Relaxed crystal structures

Cs5AgSi3Te9 (P213), relaxed in r2SCAN+rVV10:
{"group": "P2_13", "cell": {"a": 14.577}, "sites": [["Cs", "12b", 0.2134, 0.1021, 0.468], ["Cs", "4a", 0.1679, 0.1679, 0.1679], ["Cs", "4a", 0.781, 0.781, 0.781], ["Ag", "4a", 0.4453, 0.4453, 0.4453], ["Si", "12b", 0.0491, 0.0138, 0.837], ["Te", "12b", 0.0908, 0.0282, 0.6721], ["Te", "12b", 0.1564, 0.1137, 0.9188], ["Te", "12b", 0.0543, 0.8415, 0.8759]]}

K2Cu4Si3Te9 (Im-3), relaxed in r2SCAN+rVV10:
{"group": "Im-3", "cell": {"a": 13.146}, "sites": [["K", "8c", 0.25, 0.25, 0.25], ["Cu", "16f", 0.0986, 0.0986, 0.0986], ["Si", "12d", 0, 0, 0.3722], ["Te", "24g", 0, 0.1549, 0.2584], ["Te", "12e", 0.1451, 0, 0.5]]}

CsAgSiTe3 (P213), relaxed in r2SCAN+rVV10:
{"group": "P2_13", "cell": {"a": 13.877}, "sites": [["Cs", "12b", 0.1195, 0.1278, 0.4487], ["Ag", "4a", 0.1292, 0.1292, 0.1292], ["Ag", "4a", 0.3695, 0.3695, 0.3695], ["Ag", "4a", 0.6888, 0.6888, 0.6888], ["Si", "12b", 0.0587, 0.108, 0.8773], ["Te", "12b", 0.0389, 0.1778, 0.7137], ["Te", "12b", 0.1795, 0.2146, 0.9607], ["Te", "12b", 0.1166, 0.9341, 0.8841]]}

CsAuSiTe3 (P213), relaxed in r2SCAN+rVV10:
{"group": "P2_13", "cell": {"a": 13.708}, "sites": [["Cs", "12b", 0.12, 0.1208, 0.441], ["Au", "4a", 0.1277, 0.1277, 0.1277], ["Au", "4a", 0.3807, 0.3807, 0.3807], ["Au", "4a", 0.6766, 0.6766, 0.6766], ["Si", "12b", 0.0582, 0.1043, 0.8727], ["Te", "12b", 0.0409, 0.1816, 0.709], ["Te", "12b", 0.1824, 0.2108, 0.9595], ["Te", "12b", 0.1147, 0.9283, 0.8813]]}

RbAgSiTe3 (P213), relaxed in r2SCAN+rVV10:
{"group": "P2_13", "cell": {"a": 13.784}, "sites": [["Rb", "12b", 0.121, 0.1387, 0.454], ["Ag", "4a", 0.1315, 0.1315, 0.1315], ["Ag", "4a", 0.3699, 0.3699, 0.3699], ["Ag", "4a", 0.6909, 0.6909, 0.6909], ["Si", "12b", 0.0595, 0.1106, 0.8781], ["Te", "12b", 0.0392, 0.1806, 0.713], ["Te", "12b", 0.1789, 0.2195, 0.9622], ["Te", "12b", 0.1207, 0.9361, 0.8843]]}

Cs3NaAg2Si3Te9 (P213), relaxed in r2SCAN+rVV10:
{"group": "P2_13", "cell": {"a": 14.061}, "sites": [["Cs", "12b", 0.124, 0.1252, 0.4438], ["Ag", "4a", 0.1266, 0.1266, 0.1266], ["Ag", "4a", 0.3705, 0.3705, 0.3705], ["Na", "4a", 0.7497, 0.7497, 0.7497], ["Si", "12b", 0.0538, 0.1091, 0.8818], ["Te", "12b", 0.0349, 0.1742, 0.7172], ["Te", "12b", 0.1687, 0.2173, 0.9619], ["Te", "12b", 0.112, 0.9377, 0.8811]]}

KCuSiTe3 (P213), relaxed in r2SCAN+rVV10:
{"group": "P2_13", "cell": {"a": 13.304}, "sites": [["K", "12b", 0.1275, 0.1368, 0.4478], ["Cu", "4a", 0.1244, 0.1244, 0.1244], ["Cu", "4a", 0.3804, 0.3804, 0.3804], ["Cu", "4a", 0.6733, 0.6733, 0.6733], ["Si", "12b", 0.0641, 0.1035, 0.8689], ["Te", "12b", 0.0396, 0.1786, 0.6985], ["Te", "12b", 0.1936, 0.2038, 0.9654], ["Te", "12b", 0.1205, 0.922, 0.8812]]}

Rb3LiAg2Si3Te9 (P213), relaxed in r2SCAN+rVV10:
{"group": "P2_13", "cell": {"a": 13.833}, "sites": [["Rb", "12b", 0.1224, 0.1443, 0.4651], ["Ag", "4a", 0.1289, 0.1289, 0.1289], ["Li", "4a", 0.3422, 0.3422, 0.3422], ["Ag", "4a", 0.6905, 0.6905, 0.6905], ["Si", "12b", 0.0589, 0.1107, 0.8779], ["Te", "12b", 0.0277, 0.1658, 0.7108], ["Te", "12b", 0.1776, 0.2201, 0.9606], ["Te", "12b", 0.121, 0.9377, 0.8851]]}

CsAgSiTe3 (C2/m), relaxed in r2SCAN+rVV10:
{"group": "C2/m", "cell": {"a": 14.387, "b": 8.137, "c": 7.751, "beta": 103.15}, "sites": [["Cs", "4i", 0.1297, 0, 0.7371], ["Ag", "4g", 0, 0.2647, 0], ["Si", "4i", 0.4186, 0, 0.624], ["Te", "4i", 0.3993, 0, 0.2853], ["Te", "8j", 0.144, 0.2373, 0.2798]]}

CsAgSiTe3 (Cmme), relaxed in r2SCAN+rVV10:
{"group": "Cmme", "cell": {"a": 19.262, "b": 15.756, "c": 5.881}, "sites": [["Cs", "8n", 0.156, 0.25, 0.7471], ["Ag", "4a", 0.25, 0, 0], ["Ag", "4b", 0.25, 0, 0.5], ["Si", "8h", 0.0852, 0, 0], ["Te", "8m", 0, 0.0843, 0.7585], ["Te", "16o", 0.1529, 0.1013, 0.2457]]}

CsAgSiTe3 (P2221), relaxed in r2SCAN+rVV10:
{"group": "P222_1", "cell": {"a": 9.166, "b": 7.343, "c": 6.598}, "sites": [["Cs", "2d", 0.5, 0.2312, 0.25], ["Ag", "2b", 0.1971, 0.5, 0], ["Si", "2a", 0.1227, 0, 0], ["Te", "2c", 0, 0.218, 0.25], ["Te", "4e", 0.2584, 0.7869, 0.2288]]}

CsAgSiTe3 (P2221), relaxed in r2SCAN:
{"group": "P222_1", "cell": {"a": 10.619, "b": 6.38, "c": 6.224}, "sites": [["Cs", "2d", 0.5, 0.2593, 0.25], ["Ag", "2b", 0.8474, 0.5, 0], ["Si", "2a", 0.1414, 0, 0], ["Te", "2c", 0, 0.2296, 0.25], ["Te", "4e", 0.2783, 0.7676, 0.2173]]}

CsAgSiTe3 (P213), relaxed in r2SCAN:
{"group": "P2_13", "cell": {"a": 14.146}, "sites": [["Cs", "12b", 0.1231, 0.1359, 0.4533], ["Ag", "4a", 0.1249, 0.1249, 0.1249], ["Ag", "4a", 0.3712, 0.3712, 0.3712], ["Ag", "4a", 0.6896, 0.6896, 0.6896], ["Si", "12b", 0.0586, 0.1051, 0.8785], ["Te", "12b", 0.0379, 0.1677, 0.7155], ["Te", "12b", 0.1772, 0.2107, 0.9585], ["Te", "12b", 0.1157, 0.9346, 0.8874]]}
